Relaxed structures from a DFT study of interstitial H near the interface of SiO2 on the polar faces of 4H-SiC

They can include metastable forms and reference structures, such as a clean host or a free molecule. Learned potentials proposed many of the starting structures, and made any amorphous part.

A periodic cell (C91H9O63Si120, charge +1), relaxed in r2SCAN:
283
Lattice="11.0972 0 0 -0.4268 11.089 0 -0.8096 0.6209 25.9901" pbc="T T T"
Si 0.602 3.673 0.428
C 4.078 4.66 0.5
C 4.932 1.651 0.635
C 1.917 2.388 0.575
C 9.973 3.059 0.647
C 3.174 7.654 0.634
C 10.847 0.136 0.731
C 6.161 6.879 0.69
C 8.274 9.047 0.691
C 2.31 10.587 0.736
C 7.942 1.048 0.75
C 7.038 3.904 0.779
C 9.206 6.067 0.776
C 0.187 8.313 0.796
C 5.299 9.837 0.77
C 1.066 5.372 1.012
Si 3.627 2.926 1.211
Si 2.845 5.902 1.201
Si 1.445 0.7 1.344
Si 5.755 5.149 1.296
Si 7.861 7.338 1.331
Si 4.889 8.112 1.329
Si 1.896 8.85 1.345
Si 7.026 10.334 1.276
Si 6.588 2.191 1.361
Si 8.75 4.331 1.368
Si 9.977 9.528 1.366
Si 4.029 11.063 1.353
Si 9.645 1.394 1.457
Si -0.242 6.635 1.452
H 0.574 3.556 2.359
C 3.609 2.92 3.142
C 1.463 0.705 3.231
C 6.59 2.172 3.239
C 8.748 4.37 3.243
C 5.732 5.13 3.192
C 2.749 5.861 3.153
C 7.88 7.334 3.217
C 4.881 8.093 3.211
C 1.905 8.829 3.228
C 9.999 9.548 3.246
C 7.031 10.329 3.188
C 4.03 11.056 3.232
C 9.605 1.42 3.301
C -0.226 6.595 3.305
C 0.622 3.63 3.436
Si 5.307 3.404 3.843
Si 4.472 6.368 3.836
Si 6.595 8.589 3.837
Si 6.167 0.447 3.864
Si 3.181 1.199 3.852
Si 8.299 2.651 3.889
Si 2.362 4.141 3.864
Si 10.426 4.875 3.934
Si 7.445 5.61 3.85
Si 1.496 7.104 3.867
Si 9.571 7.838 3.893
Si 3.608 9.33 3.868
Si 0.618 10.055 3.872
Si 8.723 10.779 3.889
Si 0.2 1.89 3.959
C 5.31 3.397 5.741
C 7.445 5.612 5.74
C 4.455 6.362 5.732
C 6.593 8.581 5.733
C 6.169 0.434 5.752
C 3.181 1.193 5.755
C 0.197 1.905 5.818
C 8.3 2.651 5.768
C 2.352 4.145 5.759
C 10.437 4.875 5.796
C 1.493 7.092 5.754
C 9.585 7.83 5.77
C 3.609 9.323 5.758
C 0.624 10.052 5.766
C 8.724 10.778 5.77
Si 1.484 0.684 6.42
Si 9.574 1.411 6.404
Si 6.586 2.154 6.383
Si 3.617 2.907 6.405
Si 0.639 3.645 6.403
Si 8.724 4.378 6.391
Si 5.732 5.125 6.368
Si 2.766 5.865 6.402
Si -0.218 6.603 6.392
Si 7.865 7.344 6.37
Si 4.887 8.089 6.38
Si 1.909 8.821 6.398
Si 10.012 9.557 6.403
Si 7.016 10.296 6.399
Si 4.037 11.046 6.397
C 5.728 5.129 8.248
C 7.864 7.349 8.242
C 1.482 0.687 8.302
C 9.575 1.409 8.269
C 6.583 2.145 8.264
C 3.616 2.902 8.296
C 0.645 3.646 8.273
C 8.73 4.375 8.26
C 2.761 5.862 8.291
C -0.211 6.603 8.259
C 4.888 8.082 8.27
C 1.908 8.817 8.284
C 10.013 9.556 8.284
C 7.017 10.298 8.288
C 4.036 11.039 8.29
Si 9.163 6.132 8.843
Si 7.874 0.935 8.93
Si 1.912 2.418 8.942
Si 10.039 3.124 8.869
Si 6.993 3.874 8.853
Si 4.036 4.626 8.932
Si 1.054 5.366 8.929
Si 6.166 6.849 8.901
Si 3.19 7.586 8.931
Si 0.2 8.322 8.916
Si 8.299 9.064 8.914
Si 5.311 9.803 8.932
Si 2.334 10.541 8.93
Si -0.663 11.285 8.923
Si 4.886 1.669 8.953
C 10.053 3.112 10.726
C 6.986 3.864 10.701
C 9.163 6.136 10.689
C 7.88 0.939 10.837
C 1.91 2.426 10.844
C 4.04 4.626 10.836
C 1.054 5.36 10.834
C 6.168 6.846 10.795
C 3.195 7.586 10.833
C 0.196 8.314 10.803
C 8.299 9.062 10.806
C 5.312 9.8 10.834
C 2.329 10.54 10.814
C -0.666 11.291 10.812
C 4.883 1.666 10.878
Si 8.733 4.371 11.123
Si 1.475 0.691 11.428
Si 5.773 5.109 11.409
Si -0.256 6.579 11.417
Si 7.884 7.316 11.407
Si 1.899 8.816 11.437
Si 10.015 9.56 11.415
Si 9.588 1.442 11.472
Si 6.608 2.179 11.47
Si 3.604 2.917 11.517
Si 0.606 3.638 11.476
Si 2.767 5.861 11.473
Si 4.904 8.077 11.48
Si 7.023 10.294 11.456
Si 4.024 11.014 11.494
C 8.741 4.353 12.846
C 1.479 0.691 13.283
C 5.818 5.094 13.287
C -0.283 6.549 13.316
C 7.903 7.286 13.302
C 1.881 8.811 13.31
C 10.018 9.574 13.283
C 7.024 10.293 13.343
C 9.587 1.467 13.449
C 6.622 2.189 13.401
C 0.568 3.64 13.427
C 2.786 5.874 13.377
C 4.923 8.069 13.421
C 4.021 10.994 13.411
C 3.586 2.934 13.476
Si 7.638 5.453 13.821
Si 8.358 2.893 13.905
Si 10.198 4.808 13.874
Si 4.558 6.313 13.943
Si 1.423 7.087 13.917
Si 9.599 7.83 13.869
Si 0.621 10.059 13.906
Si 6.17 0.438 13.977
Si 3.167 1.16 13.981
Si 0.229 1.888 14.014
Si 5.351 3.425 13.982
Si 6.665 8.541 13.985
Si 3.56 9.23 14.049
Si 8.732 10.792 13.952
Si 2.252 4.208 14.059
C 8.721 4.423 15.171
H 1.26 7.161 15.364
O 9.543 7.962 15.5
O 6.049 0.425 15.591
O 2.964 1.038 15.613
O 5.514 3.634 15.614
O 4.798 6.176 15.573
O 6.993 8.577 15.618
O 0.675 10.224 15.553
O 8.736 10.535 15.585
O 0.437 1.673 15.675
O 2.005 4.486 15.676
O 3.334 8.953 15.666
Si 1.538 0.556 16.242
Si 8.491 9.023 16.154
H 8.701 4.464 16.256
Si 5.194 4.925 16.54
H 10.415 1.747 17.105
Si 2.409 5.14 17.112
O 2.446 6.755 17.108
Si 3.091 8.248 17.123
Si 6.232 0.733 17.15
O 7.454 1.777 17.299
O 3.89 4.58 17.432
O 6.288 5.289 17.669
O 8.765 8.966 17.722
O 4.899 1.43 17.768
O 4.556 8.17 17.79
O 1.225 11.509 17.844
O 6.107 10.392 17.867
O 10.02 1.513 17.957
O 2.106 9.109 18.078
O 1.51 4.581 18.337
Si 8.607 2.137 18.371
O 8.726 3.758 18.512
Si 5.596 9.057 18.637
O 8.962 6.47 18.684
Si 8.405 7.974 18.943
Si 1.487 10.325 18.949
O 6.793 8.056 19.06
Si 4.581 2.206 19.159
O 3.019 2.597 19.281
Si 5.901 5.033 19.264
O 5.519 3.473 19.416
Si 8.715 5.066 19.469
Si 1.903 3.69 19.644
O 0.079 10.001 19.668
O 8.15 1.424 19.757
H 4.848 5.919 19.751
O 4.863 9.552 19.976
O 7.25 5.226 20.143
O 0.551 2.967 20.174
O 2.511 10.671 20.179
O 4.981 1.161 20.321
O 9.074 8.549 20.288
O 9.824 4.852 20.623
Si 4.064 10.756 20.669
Si -0.997 9.67 20.823
O 2.442 4.638 20.881
Si 8.671 1.142 21.251
Si -0.503 3.571 21.252
O 9.248 10.958 21.31
O 9.533 2.45 21.694
O 1.047 6.681 21.768
O -0.23 9.014 22.105
O 7.36 0.918 22.203
Si 1.647 5.223 22.167
O 4.521 10.636 22.226
O 0.409 4.184 22.473
Si 0.17 7.608 22.758
Si 5.623 11.512 23.039
O 9.914 6.763 23.145
O 2.515 5.487 23.518
O 5.224 1.579 23.78
O 8.561 4.424 23.984
O 1.082 7.83 24.103
O 4.123 3.707 24.236
O 2.663 1.552 24.334
O 9.628 2.026 24.273
Si 9.441 5.776 24.311
O 5.087 6.001 24.298
O 3.903 8.17 24.272
O 6.678 8.246 24.284
O 2.297 10.068 24.297
O 8.714 10.364 24.325
O 6.155 10.659 24.299
O -0.016 11.334 24.302
Si 3.689 5.186 24.591
Si 4.102 2.2 24.73
Si 5.308 7.525 24.81
Si 2.399 8.529 24.76
Si 7.31 9.681 24.826
Si 8.599 3.089 24.947
Si 1.487 11.319 24.874
Si 9.602 11.646 24.855
O -0.248 5.219 25.023
O 7.299 2.121 25.317
O 8.606 6.733 25.325
H 1.294 2.77 25.505
H 6.241 4.514 25.674
H -0.65 8.876 25.692
H 4.462 10.463 25.667

A periodic cell (C91H9O63Si120, net moment 1 μB), relaxed in r2SCAN:
283
Lattice="11.0972 0 0 -0.4268 11.089 0 -0.8096 0.6209 25.9901" pbc="T T T"
Si 0.597 3.731 0.303
C 4.065 4.669 0.517
C 4.926 1.652 0.643
C 1.901 2.406 0.559
C 9.957 3.071 0.632
C 10.834 0.148 0.734
C 6.15 6.884 0.705
C 3.157 7.646 0.656
C 8.267 9.053 0.701
C 2.298 10.593 0.74
C 7.926 1.046 0.772
C 7.026 3.911 0.798
C 9.21 6.066 0.776
C 0.175 8.315 0.811
C 5.289 9.836 0.781
C 1.056 5.375 0.977
Si 3.609 2.936 1.206
Si 1.436 0.725 1.334
Si 5.739 5.153 1.309
Si 2.789 5.887 1.25
Si 7.865 7.333 1.324
Si 4.871 8.109 1.339
Si 7.017 10.337 1.288
Si 6.578 2.198 1.375
Si 8.75 4.336 1.367
Si -0.217 6.604 1.449
Si 1.884 8.851 1.352
Si 9.976 9.534 1.369
Si 4.018 11.066 1.355
Si 9.64 1.418 1.452
H 0.597 3.612 2.347
C 3.607 2.93 3.147
C 1.461 0.718 3.231
C 5.733 5.141 3.209
C 2.787 5.883 3.192
C 7.885 7.341 3.22
C 4.883 8.103 3.225
C 1.904 8.839 3.239
C 7.03 10.337 3.2
C 4.027 11.065 3.238
C 9.605 1.434 3.303
C 6.587 2.181 3.253
C 8.75 4.38 3.25
C -0.228 6.615 3.312
C 9.997 9.561 3.252
C 0.627 3.648 3.426
Si 3.178 1.212 3.849
Si 5.304 3.417 3.846
Si 6.598 8.595 3.837
Si 6.165 0.456 3.866
Si 0.203 1.914 3.947
Si 8.301 2.665 3.889
Si 2.364 4.166 3.864
Si 10.435 4.894 3.927
Si 7.449 5.618 3.851
Si 4.471 6.378 3.859
Si 1.5 7.106 3.871
Si 9.581 7.844 3.893
Si 3.608 9.337 3.871
Si 0.618 10.067 3.869
Si 8.726 10.792 3.887
C 7.45 5.622 5.748
C 6.597 8.591 5.74
C 6.17 0.443 5.759
C 3.183 1.203 5.76
C 0.199 1.917 5.817
C 8.302 2.661 5.774
C 5.311 3.409 5.751
C 2.355 4.155 5.768
C 10.44 4.885 5.8
C 4.468 6.375 5.755
C 1.497 7.103 5.766
C 9.586 7.843 5.778
C 3.612 9.331 5.767
C 0.625 10.063 5.771
C 8.726 10.79 5.774
Si 1.484 0.695 6.416
Si 9.579 1.423 6.4
Si 6.589 2.165 6.383
Si 3.618 2.918 6.405
Si 0.643 3.657 6.399
Si 8.729 4.389 6.39
Si 5.738 5.137 6.374
Si 2.771 5.876 6.403
Si -0.215 6.613 6.39
Si 7.87 7.354 6.371
Si 4.893 8.098 6.386
Si 1.91 8.829 6.397
Si 10.013 9.567 6.401
Si 7.02 10.306 6.398
Si 4.037 11.055 6.396
C 7.868 7.357 8.249
C 1.485 0.697 8.305
C 9.58 1.418 8.272
C 6.587 2.153 8.269
C 3.62 2.91 8.302
C 0.649 3.655 8.277
C 8.734 4.382 8.266
C 5.734 5.136 8.258
C 2.766 5.871 8.299
C -0.208 6.612 8.265
C 4.893 8.093 8.28
C 1.912 8.826 8.29
C 10.017 9.565 8.289
C 7.021 10.306 8.293
C 4.039 11.048 8.296
Si 9.167 6.14 8.844
Si 7.879 0.943 8.929
Si 1.916 2.427 8.941
Si 10.043 3.132 8.868
Si 6.998 3.882 8.855
Si 4.04 4.634 8.934
Si 1.058 5.374 8.928
Si 6.17 6.857 8.903
Si 3.194 7.595 8.931
Si 0.203 8.33 8.915
Si 8.303 9.072 8.913
Si 5.315 9.812 8.933
Si 2.337 10.55 8.93
Si -0.659 11.293 8.922
Si 4.89 1.677 8.953
C 10.057 3.117 10.73
C 6.991 3.869 10.707
C 9.168 6.141 10.693
C 7.885 0.945 10.841
C 1.914 2.432 10.848
C 4.045 4.632 10.841
C 1.058 5.366 10.837
C 6.173 6.852 10.8
C 3.199 7.593 10.837
C 0.2 8.32 10.807
C 8.303 9.068 10.809
C 5.317 9.808 10.838
C 2.333 10.547 10.818
C -0.661 11.298 10.816
C 4.888 1.673 10.882
Si 8.738 4.376 11.124
Si 1.479 0.698 11.429
Si 5.778 5.114 11.409
Si -0.251 6.584 11.416
Si 7.888 7.322 11.406
Si 1.903 8.823 11.437
Si 10.02 9.566 11.415
Si 9.593 1.448 11.473
Si 6.613 2.184 11.47
Si 3.609 2.922 11.517
Si 0.61 3.644 11.476
Si 2.772 5.868 11.472
Si 4.909 8.084 11.48
Si 7.029 10.3 11.456
Si 4.028 11.02 11.493
C 8.746 4.357 12.849
C 1.484 0.696 13.287
C 5.824 5.098 13.29
C -0.277 6.553 13.317
C 7.909 7.29 13.303
C 1.886 8.816 13.312
C 10.023 9.578 13.286
C 7.031 10.296 13.344
C 6.627 2.192 13.406
C 0.573 3.645 13.43
C 2.792 5.879 13.378
C 4.928 8.074 13.423
C 4.025 10.999 13.413
C 9.592 1.471 13.456
C 3.592 2.937 13.479
Si 7.644 5.458 13.822
Si 8.363 2.898 13.908
Si 10.203 4.813 13.875
Si 4.564 6.318 13.943
Si 1.428 7.092 13.917
Si 9.604 7.834 13.868
Si 0.625 10.063 13.907
Si 6.175 0.439 13.975
Si 3.171 1.163 13.984
Si 0.235 1.892 14.017
Si 5.356 3.429 13.983
Si 6.671 8.544 13.984
Si 3.566 9.235 14.049
Si 8.736 10.795 13.955
Si 2.259 4.212 14.055
C 8.727 4.428 15.174
H 1.264 7.166 15.363
O 9.549 7.962 15.499
O 6.054 0.409 15.588
O 2.967 1.038 15.618
O 5.52 3.639 15.616
O 4.809 6.183 15.573
O 6.998 8.575 15.618
O 0.678 10.225 15.554
O 8.74 10.532 15.589
O 0.443 1.675 15.68
O 2.018 4.488 15.672
O 3.342 8.961 15.668
Si 1.541 0.554 16.248
Si 8.496 9.019 16.155
H 8.707 4.469 16.259
Si 5.205 4.933 16.54
Si 6.242 0.714 17.146
H 10.421 1.737 17.104
Si 2.42 5.146 17.103
O 2.452 6.761 17.098
Si 3.099 8.251 17.122
O 7.462 1.76 17.29
O 3.901 4.594 17.432
O 6.301 5.292 17.668
O 8.769 8.949 17.723
O 4.909 1.406 17.763
O 4.563 8.164 17.791
O 1.222 11.497 17.85
O 10.021 1.484 17.949
O 6.123 10.375 17.862
O 2.113 9.107 18.081
O 1.515 4.583 18.317
Si 8.611 2.111 18.37
O 8.729 3.732 18.503
Si 5.605 9.046 18.639
O 8.967 6.444 18.671
Si 8.412 7.949 18.939
Si 1.487 10.316 18.958
Si 4.594 2.193 19.147
O 6.8 8.04 19.06
O 3.037 2.596 19.246
Si 5.918 5.02 19.262
O 5.541 3.456 19.391
Si 8.731 5.04 19.462
Si 1.918 3.686 19.619
O 8.152 1.389 19.748
O 0.088 9.976 19.684
H 4.865 5.899 19.759
O 4.869 9.55 19.972
O 0.569 2.935 20.109
O 7.268 5.206 20.14
O 2.517 10.667 20.179
O 4.984 1.156 20.317
O 9.088 8.51 20.282
O 9.847 4.813 20.602
Si 4.07 10.751 20.674
O 2.462 4.638 20.846
Si -0.99 9.629 20.839
Si 8.676 1.109 21.247
Si -0.471 3.524 21.212
O 9.239 10.914 21.304
O 9.564 2.407 21.656
O 1.022 6.636 21.771
O -0.237 8.965 22.118
O 7.36 0.901 22.191
Si 1.662 5.191 22.153
O 4.524 10.63 22.225
O 0.468 4.102 22.407
Si 0.136 7.544 22.778
Si 5.624 11.511 23.044
O 9.86 6.713 23.111
O 2.526 5.463 23.499
O 5.223 1.589 23.759
O 8.354 4.411 23.968
O 1.057 7.765 24.116
O 2.687 1.517 24.328
O 9.543 2.022 24.259
O 4.118 3.703 24.254
Si 9.383 5.684 24.261
O 5.068 6.005 24.308
O 3.877 8.172 24.292
O 6.666 8.242 24.306
O 2.217 10.029 24.294
O 8.708 10.364 24.332
O 6.15 10.655 24.299
O -0.036 11.391 24.3
Si 3.675 5.182 24.612
Si 4.108 2.193 24.738
O -0.361 4.909 24.751
Si 5.286 7.527 24.83
Si 2.358 8.498 24.785
Si 7.306 9.68 24.84
Si 8.528 3.099 24.947
Si 1.466 11.314 24.879
Si 9.576 11.669 24.859
O 7.241 2.116 25.34
O 8.668 6.697 25.327
H 1.305 2.762 25.501
H 6.228 4.522 25.693
H -0.654 8.872 25.706
H 4.453 10.458 25.678

A periodic cell (C91H9O63Si120, charge -1), relaxed in r2SCAN:
283
Lattice="11.0972 0 0 -0.4268 11.089 0 -0.8096 0.6209 25.9901" pbc="T T T"
Si 0.611 3.79 0.263
C 1.895 2.414 0.545
C 4.061 4.672 0.522
C 4.926 1.653 0.646
C 9.954 3.077 0.63
C 10.831 0.152 0.738
C 6.15 6.885 0.714
C 3.154 7.644 0.667
C 8.266 9.054 0.708
C 2.295 10.598 0.746
C 7.923 1.046 0.783
C 7.022 3.915 0.811
C 9.214 6.061 0.776
C 0.174 8.314 0.822
C 5.288 9.835 0.79
C 1.055 5.376 0.902
Si 3.595 2.944 1.198
Si 2.717 5.863 1.237
Si 1.433 0.741 1.327
Si 5.728 5.155 1.314
Si 7.875 7.325 1.324
Si 4.861 8.104 1.343
Si 7.017 10.338 1.293
Si 9.642 1.433 1.449
Si 6.577 2.202 1.379
Si 8.757 4.335 1.369
Si -0.166 6.553 1.417
Si 1.88 8.848 1.351
Si 9.983 9.531 1.37
Si 4.015 11.068 1.355
H 0.62 3.699 2.361
C 3.604 2.936 3.15
C 1.46 0.722 3.232
C 5.733 5.146 3.218
C 2.799 5.894 3.206
C 7.886 7.343 3.224
C 4.885 8.107 3.233
C 1.904 8.843 3.244
C 7.03 10.339 3.207
C 4.026 11.069 3.242
C 9.603 1.437 3.306
C 6.585 2.185 3.261
C 8.752 4.383 3.259
C -0.231 6.621 3.308
C 9.997 9.566 3.258
C 0.626 3.648 3.442
Si 3.175 1.219 3.844
Si 5.3 3.422 3.844
Si 7.451 5.62 3.849
Si 6.6 8.596 3.835
Si 6.164 0.459 3.865
Si 0.204 1.924 3.941
Si 8.303 2.67 3.888
Si 2.359 4.18 3.859
Si 10.443 4.902 3.923
Si 4.465 6.382 3.862
Si 1.498 7.101 3.863
Si 9.59 7.841 3.886
Si 3.606 9.338 3.868
Si 0.619 10.07 3.864
Si 8.728 10.796 3.884
C 6.599 8.595 5.744
C 6.17 0.447 5.763
C 3.183 1.206 5.763
C 0.2 1.919 5.821
C 8.302 2.664 5.779
C 5.312 3.413 5.756
C 2.359 4.159 5.775
C 10.44 4.89 5.806
C 7.452 5.625 5.754
C 4.473 6.38 5.767
C 1.497 7.107 5.77
C 9.586 7.848 5.782
C 3.613 9.334 5.771
C 0.626 10.067 5.774
C 8.727 10.794 5.777
Si 1.484 0.699 6.412
Si 9.581 1.426 6.397
Si 6.589 2.169 6.38
Si 3.617 2.923 6.402
Si 0.644 3.661 6.393
Si 8.732 4.393 6.387
Si 5.74 5.142 6.373
Si 2.773 5.88 6.399
Si -0.214 6.617 6.385
Si 7.872 7.358 6.369
Si 4.895 8.101 6.384
Si 1.91 8.831 6.393
Si 10.013 9.569 6.397
Si 7.021 10.309 6.394
Si 4.037 11.058 6.393
C 1.487 0.699 8.308
C 9.581 1.421 8.275
C 6.588 2.155 8.272
C 3.622 2.912 8.306
C 0.65 3.657 8.279
C 8.735 4.385 8.271
C 5.736 5.138 8.264
C 2.767 5.874 8.303
C -0.207 6.615 8.268
C 7.869 7.36 8.252
C 4.895 8.097 8.285
C 1.913 8.83 8.293
C 10.018 9.569 8.292
C 7.022 10.309 8.296
C 4.04 11.051 8.299
Si 9.169 6.142 8.842
Si 7.88 0.946 8.926
Si 1.917 2.43 8.938
Si 10.045 3.135 8.866
Si 7 3.884 8.855
Si 4.042 4.637 8.931
Si 1.059 5.377 8.924
Si 6.172 6.86 8.901
Si 3.195 7.598 8.929
Si 0.204 8.333 8.913
Si 8.304 9.075 8.91
Si 5.317 9.815 8.931
Si 2.338 10.553 8.928
Si -0.657 11.296 8.92
Si 4.891 1.68 8.95
C 10.059 3.119 10.732
C 6.993 3.871 10.71
C 9.169 6.143 10.695
C 7.886 0.947 10.843
C 1.916 2.434 10.85
C 4.047 4.634 10.844
C 1.06 5.368 10.839
C 6.174 6.854 10.803
C 3.201 7.595 10.839
C 0.201 8.322 10.809
C 8.305 9.07 10.811
C 5.319 9.811 10.841
C 2.335 10.55 10.82
C -0.66 11.3 10.818
C 4.89 1.674 10.884
Si 8.74 4.378 11.123
Si 1.48 0.7 11.428
Si 5.78 5.116 11.407
Si -0.249 6.586 11.413
Si 7.89 7.323 11.404
Si 1.905 8.825 11.435
Si 10.021 9.568 11.413
Si 9.595 1.449 11.471
Si 6.614 2.186 11.469
Si 3.611 2.924 11.514
Si 0.612 3.646 11.473
Si 2.773 5.87 11.47
Si 4.91 8.086 11.477
Si 7.03 10.302 11.454
Si 4.029 11.022 11.492
C 8.748 4.358 12.849
C 1.486 0.697 13.289
C 5.825 5.099 13.291
C -0.275 6.554 13.317
C 7.91 7.291 13.303
C 1.888 8.817 13.314
C 10.025 9.579 13.287
C 7.033 10.297 13.345
C 6.629 2.193 13.408
C 0.575 3.646 13.432
C 2.794 5.881 13.379
C 4.929 8.076 13.424
C 4.027 11 13.414
C 9.594 1.472 13.459
C 3.594 2.938 13.481
Si 7.646 5.459 13.821
Si 8.365 2.899 13.908
Si 10.205 4.814 13.874
Si 4.566 6.319 13.942
Si 1.429 7.093 13.915
Si 9.606 7.834 13.866
Si 0.626 10.064 13.906
Si 6.178 0.439 13.973
Si 3.172 1.165 13.986
Si 0.237 1.893 14.018
Si 5.358 3.431 13.983
Si 6.672 8.545 13.982
Si 3.567 9.237 14.048
Si 8.738 10.795 13.956
Si 2.261 4.213 14.052
C 8.729 4.43 15.174
H 1.265 7.168 15.361
O 9.551 7.96 15.498
O 6.059 0.403 15.588
O 2.968 1.037 15.621
O 5.521 3.64 15.617
O 4.814 6.186 15.573
O 6.999 8.573 15.617
O 0.678 10.224 15.556
O 8.741 10.529 15.591
O 0.446 1.675 15.682
O 2.023 4.489 15.669
O 3.344 8.966 15.67
Si 8.497 9.015 16.154
Si 1.542 0.552 16.25
H 8.709 4.47 16.26
Si 5.21 4.936 16.54
Si 6.247 0.707 17.145
H 10.422 1.734 17.103
Si 2.423 5.149 17.099
O 2.454 6.763 17.093
Si 3.1 8.253 17.121
O 7.465 1.754 17.29
O 3.905 4.6 17.431
O 6.306 5.293 17.667
O 8.769 8.939 17.721
O 4.912 1.4 17.758
O 4.564 8.162 17.79
O 10.022 1.473 17.945
O 6.128 10.368 17.861
O 1.221 11.491 17.852
O 2.115 9.105 18.083
O 1.516 4.585 18.307
Si 8.614 2.101 18.374
O 8.731 3.723 18.502
Si 5.607 9.042 18.641
O 8.968 6.432 18.668
Si 8.413 7.938 18.938
Si 1.486 10.311 18.965
Si 4.597 2.188 19.142
O 6.799 8.031 19.057
O 3.042 2.597 19.228
Si 5.925 5.013 19.262
O 5.548 3.449 19.38
Si 8.739 5.028 19.466
Si 1.924 3.688 19.61
O 8.155 1.376 19.747
O 0.09 9.964 19.69
H 4.872 5.891 19.76
O 4.869 9.549 19.97
O 0.574 2.926 20.08
O 7.274 5.197 20.14
O 2.52 10.664 20.181
O 4.983 1.152 20.311
O 9.087 8.498 20.277
O 9.857 4.797 20.598
Si 4.073 10.749 20.681
O 2.475 4.643 20.826
Si -0.989 9.611 20.848
Si -0.454 3.506 21.203
Si 8.679 1.096 21.251
O 9.237 10.897 21.3
O 9.58 2.389 21.64
O 1.004 6.611 21.766
Si 1.674 5.181 22.149
O -0.246 8.937 22.119
O 7.358 0.895 22.182
O 4.532 10.628 22.226
O 0.508 4.063 22.379
Si 0.126 7.515 22.792
O 9.849 6.688 23.118
Si 5.628 11.514 23.055
O 2.537 5.458 23.487
O 5.221 1.596 23.747
O 8.261 4.399 23.96
O 1.072 7.757 24.097
O 9.496 2.003 24.248
O 2.698 1.505 24.324
O 4.114 3.703 24.254
Si 9.348 5.638 24.254
O 5.059 6.01 24.311
O 3.875 8.182 24.301
O 6.658 8.247 24.31
O 2.197 10.023 24.299
O 8.71 10.356 24.336
O 6.157 10.66 24.304
O -0.041 11.411 24.301
O -0.451 4.741 24.648
Si 3.67 5.181 24.627
Si 4.11 2.195 24.744
Si 5.28 7.529 24.843
Si 2.35 8.493 24.801
Si 7.308 9.677 24.852
Si 1.46 11.315 24.887
Si 9.567 11.674 24.866
Si 8.509 3.104 24.953
O 8.637 6.657 25.319
O 7.218 2.118 25.352
H 1.304 2.75 25.495
H 6.228 4.527 25.707
H -0.65 8.869 25.717
H 4.45 10.455 25.686
